Relaxed crystal structures

Y2NiAl8 (P4/mmm), relaxed in r2SCAN:
{"group": "P4/mmm", "cell": {"a": 4.219, "c": 11.044}, "sites": [["Y", "2g", 0, 0, 0.3082], ["Ni", "1a", 0, 0, 0], ["Al", "2e", 0, 0.5, 0.5], ["Al", "2h", 0.5, 0.5, 0.3026], ["Al", "4i", 0, 0.5, 0.1184]]}

YAl2 (Fd-3m), relaxed in PBEsol:
{"group": "Fd-3m", "origin": 2, "cell": {"a": 7.808}, "sites": [["Y", "8a", 0.125, 0.125, 0.125], ["Al", "16d", 0.5, 0.5, 0.5]]}

YAl2 (P63/mmc), relaxed in r2SCAN:
{"group": "P6_3/mmc", "cell": {"a": 5.527, "c": 9.169}, "sites": [["Y", "4f", "1/3", "2/3", 0.0673], ["Al", "2a", 0, 0, 0], ["Al", "6h", 0.8298, 0.6596, 0.25]]}

YNiAl4 (Cmcm), relaxed in r2SCAN:
{"group": "Cmcm", "cell": {"a": 4.042, "b": 15.369, "c": 6.586}, "sites": [["Y", "4c", 0, 0.1176, 0.25], ["Ni", "4c", 0, 0.7736, 0.25], ["Al", "8f", 0, 0.3103, 0.0534], ["Al", "4c", 0, 0.9228, 0.25], ["Al", "4b", 0, 0.5, 0]]}

YAl2 (P63/mmc), relaxed in r2SCAN:
{"group": "P6_3/mmc", "cell": {"a": 5.556, "c": 18.123}, "sites": [["Y", "4e", 0, 0, 0.0913], ["Y", "4f", "1/3", "2/3", 0.845], ["Al", "4f", "1/3", "2/3", 0.1269], ["Al", "6g", 0.5, 0, 0], ["Al", "6h", 0.162, 0.324, 0.25]]}

YAl2 (Cmmm), relaxed in r2SCAN:
{"group": "Cmmm", "cell": {"a": 13.414, "b": 4.339, "c": 4.294}, "sites": [["Y", "4g", 0.3451, 0, 0], ["Al", "4h", 0.1604, 0, 0.5], ["Al", "2c", 0.5, 0, 0.5], ["Al", "2a", 0, 0, 0]]}
